Relaxed structures from a DFT study of Al substituting for Ni at the Σ5 (210)[001] symmetric tilt grain boundary in CsCl-type NiAl

They can include metastable forms and reference structures, such as a clean host or a free molecule. Learned potentials proposed many of the starting structures, and made any amorphous part.

A bicrystal and its third vector (89 Al and 87 Ni atoms), relaxed in r2SCAN:
176
Lattice="5.7275 6.4036 0.0038 -5.7275 6.4036 0.0038 0.0002 0.0171 28.9016" pbc="T T T"
Al -2.149 4.382 0.739
Al 0.714 4.382 0.742
Al 3.577 4.382 0.74
Al 0.715 10.786 0.744
Ni -3.58 6.16 1.602
Ni -0.718 6.161 1.604
Ni 2.144 6.16 1.606
Ni 5.01 6.16 1.603
Al 0.715 1.703 1.884
Al -2.149 8.109 1.885
Al 0.714 8.109 1.885
Al 3.577 8.107 1.884
Ni -0.718 3.594 2.627
Ni 2.144 3.597 2.634
Ni -0.718 10.002 2.633
Ni 2.148 10.001 2.634
Al -2.148 5.521 3.382
Al 0.712 5.521 3.386
Al 3.577 5.521 3.381
Al 0.715 11.925 3.385
Ni -0.718 1.095 3.916
Ni -3.58 7.501 3.922
Ni -0.718 7.505 3.926
Ni 2.145 7.501 3.919
Al -2.149 2.972 4.568
Al 0.713 2.972 4.572
Al -2.151 9.379 4.571
Al 0.715 9.379 4.571
Ni -3.578 4.869 5.256
Ni -0.718 4.864 5.259
Ni 2.142 4.869 5.26
Ni -0.718 11.278 5.261
Al -5.011 6.81 5.872
Al -2.148 6.807 5.869
Al 0.712 6.807 5.869
Al 3.576 6.81 5.868
Ni -0.718 2.31 6.468
Ni -3.58 8.714 6.474
Ni -0.718 8.718 6.471
Ni 2.144 8.714 6.47
Al -2.152 4.24 7.168
Al 0.716 4.24 7.172
Al 3.574 4.247 7.161
Al 0.718 10.65 7.165
Ni -3.576 6.179 7.802
Ni -0.718 6.168 7.805
Ni 2.14 6.179 7.806
Ni 5.01 6.183 7.8
Al 0.721 1.708 8.414
Al -2.139 8.105 8.413
Al 0.704 8.105 8.413
Al 3.57 8.111 8.414
Ni -0.718 3.635 9.084
Ni 2.159 3.64 9.099
Ni -0.718 10.027 9.058
Ni 2.133 10.043 9.099
Al -2.149 5.539 9.74
Al 0.713 5.539 9.744
Al 3.585 5.535 9.728
Al 0.706 11.939 9.731
Ni -0.718 1.077 10.313
Ni -3.543 7.487 10.326
Ni 2.107 7.487 10.322
Ni -0.718 7.462 10.378
Al -2.139 2.992 10.975
Al 0.703 2.992 10.979
Al -2.136 9.397 10.985
Al 0.699 9.397 10.985
Ni -3.584 4.858 11.696
Ni -0.718 4.885 11.702
Ni 2.148 4.858 11.699
Ni -0.718 11.299 11.799
Al 3.522 6.837 12.147
Al -4.958 6.837 12.151
Al -2.16 6.811 12.322
Al 0.724 6.811 12.322
Ni -3.614 8.72 12.825
Ni -0.718 8.72 12.839
Ni 2.178 8.72 12.821
Ni -0.718 2.276 12.87
Al 3.53 4.071 13.679
Al -2.15 4.202 13.682
Al 0.714 4.202 13.685
Al 0.762 10.475 13.683
Ni -3.696 6.092 14.072
Ni -0.718 6.11 14.11
Ni 2.26 6.092 14.076
Al 5.01 6.291 14.181
Al -3.619 8.417 15.206
Al -0.718 8.415 15.221
Al 2.184 8.417 15.202
Al -0.718 2.232 15.307
Ni -2.21 6.651 16.045
Ni 0.774 6.651 16.045
Ni -5.081 6.658 16.097
Ni 3.645 6.658 16.093
Al -3.606 4.709 16.337
Al 2.171 4.708 16.341
Al -0.718 4.764 16.375
Al -0.718 11.058 16.469
Ni -2.173 2.842 17.139
Ni 0.737 2.842 17.143
Ni -2.167 9.191 17.108
Ni 0.732 9.191 17.108
Al -0.718 7.276 17.826
Al -0.718 0.918 17.897
Al -3.587 7.293 17.87
Al 2.152 7.293 17.867
Ni -2.165 5.32 18.387
Ni 0.729 5.32 18.391
Ni 3.576 5.325 18.404
Ni 0.716 11.728 18.408
Al 2.159 3.443 19.067
Al -0.718 3.455 19.062
Al -0.718 9.832 19.055
Al 2.133 9.846 19.067
Ni -2.139 7.937 19.733
Ni 0.703 7.937 19.733
Ni 0.722 1.556 19.751
Ni 3.57 7.959 19.751
Al -0.718 5.997 20.338
Al -3.581 6.005 20.351
Al 2.146 6.005 20.354
Al 5.01 6.009 20.352
Ni -2.154 4.097 20.964
Ni 0.719 4.097 20.968
Ni 3.585 4.101 20.962
Ni 0.707 10.505 20.966
Al -0.718 2.164 21.652
Al -3.573 8.564 21.656
Al -0.718 8.563 21.651
Al 2.137 8.564 21.653
Ni -5.012 6.626 22.293
Ni -2.146 6.618 22.286
Ni 0.711 6.618 22.286
Ni 3.577 6.626 22.289
Al -3.583 4.702 22.91
Al -0.718 4.699 22.91
Al 2.148 4.702 22.914
Al -0.718 11.108 22.916
Ni -2.153 2.762 23.566
Ni 0.718 2.762 23.57
Ni -2.147 9.167 23.571
Ni 0.712 9.167 23.571
Al -0.717 0.861 24.213
Al -3.578 7.263 24.22
Al -0.718 7.263 24.217
Al 2.143 7.263 24.216
Ni -2.149 5.35 24.848
Ni 3.577 5.353 24.85
Ni 0.714 5.35 24.852
Ni 0.715 11.757 24.853
Al -0.717 3.418 25.442
Al 2.147 3.419 25.447
Al -0.717 9.824 25.449
Al 2.146 9.823 25.447
Ni 0.715 1.53 26.161
Ni -2.148 7.936 26.163
Ni 0.713 7.936 26.162
Ni 3.577 7.934 26.161
Al -3.579 5.991 26.78
Al -0.717 5.99 26.779
Al 2.145 5.991 26.784
Al 5.01 5.991 26.78
Ni -2.148 4.064 27.28
Ni 0.713 4.064 27.284
Ni 3.577 4.066 27.282
Ni 0.715 10.47 27.286
Al -0.717 2.247 28.15
Al -3.581 8.651 28.157
Al -0.717 8.654 28.155
Al 2.146 8.651 28.153
Ni -5.013 6.741 28.56
Ni -2.147 6.743 28.557
Ni 0.713 6.743 28.557
Ni 3.578 6.741 28.556

A bicrystal and its third vector (88 Al and 88 Ni atoms), relaxed in r2SCAN:
176
Lattice="5.7275 6.4036 0 -5.7275 6.4036 0 0 0 28.8381" pbc="T T T"
Al -2.148 4.391 0.744
Al 0.716 4.391 0.744
Al 3.58 4.391 0.744
Al 0.716 10.795 0.744
Ni -3.58 6.172 1.606
Ni -0.716 6.172 1.606
Ni 2.148 6.172 1.606
Ni 5.012 6.172 1.606
Al 0.716 1.716 1.885
Al -2.148 8.12 1.885
Al 0.716 8.12 1.885
Al 3.58 8.12 1.885
Ni -0.716 3.609 2.636
Ni 2.148 3.609 2.636
Ni -0.716 10.012 2.636
Ni 2.148 10.012 2.636
Al -2.148 5.534 3.387
Al 0.716 5.534 3.387
Al 3.58 5.534 3.387
Al 0.716 11.938 3.387
Ni -0.716 1.111 3.919
Ni -3.58 7.515 3.919
Ni -0.716 7.515 3.919
Ni 2.148 7.515 3.919
Al -2.148 2.988 4.577
Al 0.716 2.988 4.577
Al -2.148 9.392 4.577
Al 0.716 9.392 4.577
Ni -3.58 4.886 5.262
Ni -0.716 4.886 5.262
Ni 2.148 4.886 5.262
Ni -0.716 11.289 5.262
Al -5.012 6.83 5.87
Al -2.148 6.83 5.87
Al 0.716 6.83 5.87
Al 3.58 6.83 5.87
Ni -0.716 2.331 6.483
Ni -3.58 8.735 6.483
Ni -0.716 8.735 6.483
Ni 2.148 8.735 6.483
Al -2.148 4.268 7.171
Al 0.716 4.268 7.171
Al 3.58 4.268 7.171
Al 0.716 10.672 7.171
Ni -3.58 6.21 7.806
Ni -0.716 6.21 7.806
Ni 2.148 6.21 7.806
Ni 5.012 6.21 7.806
Al 0.716 1.728 8.43
Al -2.148 8.131 8.43
Al 0.716 8.131 8.43
Al 3.58 8.131 8.43
Ni -0.716 3.666 9.088
Ni 2.148 3.666 9.088
Ni -0.716 10.069 9.088
Ni 2.148 10.069 9.088
Al -2.148 5.569 9.734
Al 0.716 5.569 9.734
Al 3.58 5.569 9.734
Al 0.716 11.973 9.734
Ni -0.716 1.079 10.37
Ni -3.58 7.483 10.37
Ni -0.716 7.483 10.37
Ni 2.148 7.483 10.37
Al -2.148 3.011 10.965
Al 0.716 3.011 10.965
Al -2.148 9.415 10.965
Al 0.716 9.415 10.965
Ni -3.58 4.9 11.679
Ni -0.716 4.9 11.679
Ni 2.148 4.9 11.679
Ni -0.716 11.304 11.679
Al -5.012 6.844 12.301
Al -2.148 6.844 12.301
Al 0.716 6.844 12.301
Al 3.58 6.844 12.301
Ni -0.716 2.365 12.804
Ni -3.58 8.769 12.804
Ni -0.716 8.769 12.804
Ni 2.148 8.769 12.804
Al -2.148 4.182 13.671
Al 0.716 4.182 13.671
Al 3.58 4.182 13.671
Al 0.716 10.586 13.671
Ni -3.58 6.092 14.073
Ni -0.716 6.092 14.073
Ni 2.148 6.092 14.073
Ni 5.012 6.092 14.073
Al -0.716 2.012 15.163
Al -3.58 8.416 15.163
Al -0.716 8.416 15.163
Al 2.148 8.416 15.163
Ni -5.012 6.636 16.025
Ni -2.148 6.636 16.025
Ni 0.716 6.636 16.025
Ni 3.58 6.636 16.025
Al -3.58 4.688 16.304
Al -0.716 4.688 16.304
Al 2.148 4.688 16.304
Al -0.716 11.091 16.304
Ni -2.148 2.795 17.055
Ni 0.716 2.795 17.055
Ni -2.148 9.198 17.055
Ni 0.716 9.198 17.055
Al -0.716 0.869 17.806
Al -3.58 7.273 17.806
Al -0.716 7.273 17.806
Al 2.148 7.273 17.806
Ni -2.148 5.292 18.338
Ni 0.716 5.292 18.338
Ni 3.58 5.292 18.338
Ni 0.716 11.696 18.338
Al -0.716 3.415 18.996
Al 2.148 3.415 18.996
Al -0.716 9.819 18.996
Al 2.148 9.819 18.996
Ni 0.716 1.518 19.681
Ni -2.148 7.921 19.681
Ni 0.716 7.921 19.681
Ni 3.58 7.921 19.681
Al -3.58 5.978 20.289
Al -0.716 5.978 20.289
Al 2.148 5.978 20.289
Al 5.012 5.978 20.289
Ni -2.148 4.072 20.902
Ni 0.716 4.072 20.902
Ni 3.58 4.072 20.902
Ni 0.716 10.476 20.902
Al -0.716 2.136 21.59
Al -3.58 8.539 21.59
Al -0.716 8.539 21.59
Al 2.148 8.539 21.59
Ni -5.012 6.597 22.225
Ni -2.148 6.597 22.225
Ni 0.716 6.597 22.225
Ni 3.58 6.597 22.225
Al -3.58 4.676 22.849
Al -0.716 4.676 22.849
Al 2.148 4.676 22.849
Al -0.716 11.079 22.849
Ni -2.148 2.738 23.507
Ni 0.716 2.738 23.507
Ni -2.148 9.141 23.507
Ni 0.716 9.141 23.507
Al -0.716 0.834 24.153
Al -3.58 7.238 24.153
Al -0.716 7.238 24.153
Al 2.148 7.238 24.153
Ni -2.148 5.324 24.789
Ni 0.716 5.324 24.789
Ni 3.58 5.324 24.789
Ni 0.716 11.728 24.789
Al -0.716 3.393 25.384
Al 2.148 3.393 25.384
Al -0.716 9.796 25.384
Al 2.148 9.796 25.384
Ni 0.716 1.503 26.098
Ni -2.148 7.907 26.098
Ni 0.716 7.907 26.098
Ni 3.58 7.907 26.098
Al -3.58 5.963 26.72
Al -0.716 5.963 26.72
Al 2.148 5.963 26.72
Al 5.012 5.963 26.72
Ni -2.148 4.038 27.223
Ni 0.716 4.038 27.223
Ni 3.58 4.038 27.223
Ni 0.716 10.442 27.223
Al -0.716 2.221 28.09
Al -3.58 8.625 28.09
Al -0.716 8.625 28.09
Al 2.148 8.625 28.09
Ni -5.012 6.715 28.492
Ni -2.148 6.715 28.492
Ni 0.716 6.715 28.492
Ni 3.58 6.715 28.492

A bicrystal and its third vector (45 Al and 43 Ni atoms), relaxed in r2SCAN:
88
Lattice="5.7275 0 -0.0005 2.8638 6.4036 0.0087 -0.0024 0.0402 28.9797" pbc="T T T"
Al 3.578 4.402 0.744
Al 6.441 4.401 0.744
Ni 5.01 6.179 1.609
Ni 7.873 6.179 1.607
Al 3.578 1.722 1.888
Al 6.441 1.722 1.887
Ni 2.146 3.616 2.635
Ni 5.01 3.616 2.633
Al 3.577 5.538 3.387
Al 6.442 5.538 3.386
Ni 2.146 1.114 3.928
Ni 5.009 1.115 3.923
Al 3.577 2.989 4.568
Al 6.441 2.989 4.568
Ni 5.009 4.883 5.262
Ni 7.873 4.88 5.263
Al 0.713 0.413 5.868
Al 3.578 0.413 5.868
Ni 2.146 2.322 6.469
Ni 5.009 2.32 6.462
Al 3.584 4.246 7.167
Al 6.435 4.246 7.167
Ni 5.009 6.178 7.803
Ni 7.873 6.162 7.803
Al 3.592 1.704 8.401
Al 6.426 1.704 8.4
Ni 2.145 3.612 9.058
Ni 5.009 3.637 9.106
Al 3.57 5.531 9.74
Al 6.448 5.531 9.739
Ni 2.146 1.114 10.276
Ni 5.008 1.075 10.336
Al 3.575 2.997 11.001
Al 6.443 2.996 11.001
Ni 5.009 4.856 11.721
Ni 7.872 4.9 11.802
Al 0.784 0.43 12.172
Al 3.507 0.43 12.172
Ni 5.009 2.22 12.901
Ni 2.145 2.333 12.874
Al 3.627 4.123 13.682
Al 6.39 4.123 13.682
Ni 5.007 6.131 14.102
Al 7.872 6.327 14.221
Al 2.141 2.075 15.275
Al 5.005 2.251 15.372
Ni 0.677 0.303 16.13
Ni 3.606 0.301 16.128
Al 5.004 4.791 16.435
Al 2.141 4.731 16.541
Ni 3.565 2.863 17.219
Ni 6.446 2.862 17.218
Al 2.142 0.947 17.937
Al 5.005 0.944 17.95
Ni 3.586 5.385 18.481
Ni 6.425 5.384 18.48
Al 5.005 3.5 19.144
Al 2.142 3.503 19.156
Ni 0.71 1.604 19.821
Ni 3.573 1.605 19.821
Al 5.006 6.066 20.435
Al 7.869 6.062 20.431
Ni 3.576 4.158 21.051
Ni 6.435 4.158 21.051
Al 2.142 2.22 21.734
Al 5.005 2.219 21.734
Ni 0.709 0.277 22.37
Ni 3.574 0.277 22.37
Al 2.142 4.761 22.997
Al 5.005 4.761 22.998
Ni 3.574 2.822 23.653
Ni 6.437 2.822 23.652
Al 2.142 0.92 24.298
Al 5.006 0.92 24.299
Ni 3.573 5.412 24.934
Ni 6.438 5.412 24.934
Al 2.142 3.482 25.529
Al 5.006 3.481 25.529
Ni 0.71 1.595 26.242
Ni 3.573 1.595 26.242
Al 5.005 6.055 26.865
Al 7.869 6.054 26.866
Ni 3.574 4.129 27.365
Ni 6.437 4.129 27.365
Al 2.142 2.314 28.234
Al 5.005 2.313 28.235
Ni 0.711 0.404 28.638
Ni 3.572 0.404 28.638

A bicrystal and its third vector (44 Al and 44 Ni atoms), relaxed in r2SCAN:
88
Lattice="5.7275 0 0 2.8638 6.4036 0 0 0 28.8387" pbc="T T T"
Al 3.58 4.392 0.744
Al 6.443 4.392 0.744
Ni 5.012 6.172 1.606
Ni 7.875 6.172 1.606
Al 3.58 1.716 1.885
Al 6.443 1.716 1.885
Ni 2.148 3.609 2.637
Ni 5.012 3.609 2.637
Al 3.58 5.534 3.387
Al 6.443 5.534 3.387
Ni 2.148 1.111 3.919
Ni 5.012 1.111 3.919
Al 3.58 2.988 4.577
Al 6.443 2.988 4.577
Ni 5.012 4.886 5.262
Ni 7.875 4.886 5.262
Al 0.716 0.426 5.87
Al 3.58 0.426 5.87
Ni 2.148 2.331 6.483
Ni 5.012 2.331 6.483
Al 3.58 4.268 7.171
Al 6.443 4.268 7.171
Ni 5.012 6.21 7.806
Ni 7.875 6.21 7.806
Al 3.58 1.728 8.431
Al 6.443 1.728 8.431
Ni 2.148 3.666 9.088
Ni 5.012 3.666 9.088
Al 3.58 5.569 9.734
Al 6.443 5.569 9.734
Ni 2.148 1.079 10.37
Ni 5.012 1.079 10.37
Al 3.58 3.011 10.965
Al 6.443 3.011 10.965
Ni 5.012 4.9 11.679
Ni 7.875 4.9 11.679
Al 0.716 0.44 12.301
Al 3.58 0.44 12.301
Ni 2.148 2.365 12.804
Ni 5.012 2.365 12.804
Al 3.58 4.182 13.671
Al 6.443 4.182 13.671
Ni 5.012 6.092 14.074
Ni 7.875 6.092 14.074
Al 2.148 2.012 15.164
Al 5.012 2.012 15.164
Ni 0.716 0.232 16.025
Ni 3.58 0.232 16.025
Al 2.148 4.687 16.304
Al 5.012 4.687 16.304
Ni 3.58 2.795 17.056
Ni 6.443 2.795 17.056
Al 2.148 0.869 17.806
Al 5.012 0.869 17.806
Ni 3.58 5.292 18.339
Ni 6.443 5.292 18.339
Al 2.148 3.415 18.997
Al 5.012 3.415 18.997
Ni 0.716 1.518 19.681
Ni 3.58 1.518 19.681
Al 5.012 5.977 20.289
Al 7.875 5.977 20.289
Ni 3.58 4.072 20.902
Ni 6.443 4.072 20.902
Al 2.148 2.136 21.591
Al 5.012 2.136 21.591
Ni 0.716 0.194 22.225
Ni 3.58 0.194 22.225
Al 2.148 4.676 22.85
Al 5.012 4.676 22.85
Ni 3.58 2.738 23.508
Ni 6.443 2.738 23.508
Al 2.148 0.834 24.153
Al 5.012 0.834 24.153
Ni 3.58 5.324 24.789
Ni 6.443 5.324 24.789
Al 2.148 3.393 25.385
Al 5.012 3.393 25.385
Ni 0.716 1.503 26.099
Ni 3.58 1.503 26.099
Al 5.012 5.964 26.72
Al 7.875 5.964 26.72
Ni 3.58 4.038 27.223
Ni 6.443 4.038 27.223
Al 2.148 2.222 28.091
Al 5.012 2.222 28.091
Ni 0.716 0.312 28.493
Ni 3.58 0.312 28.493

A bicrystal and its third vector (NiAl), relaxed in r2SCAN:
{"group": "Pmn2_1", "cell": {"a": 2.864, "b": 6.404, "c": 28.848}, "sites": [["Al", "2a", 0, 0.0667, 0.2035], ["Al", "2a", 0, 0.0679, 0.4265], ["Al", "2a", 0, 0.2688, 0.0654], ["Al", "2a", 0, 0.2694, 0.2923], ["Al", "2a", 0, 0.4669, 0.1587], ["Al", "2a", 0, 0.4696, 0.3803], ["Al", "2a", 0, 0.6523, 0.474], ["Al", "2a", 0, 0.6664, 0.2486], ["Al", "2a", 0, 0.6865, 0.0259], ["Al", "2a", 0, 0.865, 0.1174], ["Al", "2a", 0, 0.8692, 0.3375], ["Ni", "2a", 0, 0.0306, 0.7707], ["Ni", "2a", 0, 0.0353, 0.5556], ["Ni", "2a", 0, 0.0495, 0.988], ["Ni", "2a", 0, 0.2354, 0.905], ["Ni", "2a", 0, 0.2368, 0.6824], ["Ni", "2a", 0, 0.4281, 0.8151], ["Ni", "2a", 0, 0.4356, 0.5915], ["Ni", "2a", 0, 0.6315, 0.944], ["Ni", "2a", 0, 0.6358, 0.7248], ["Ni", "2a", 0, 0.826, 0.6359], ["Ni", "2a", 0, 0.8318, 0.8596]]}
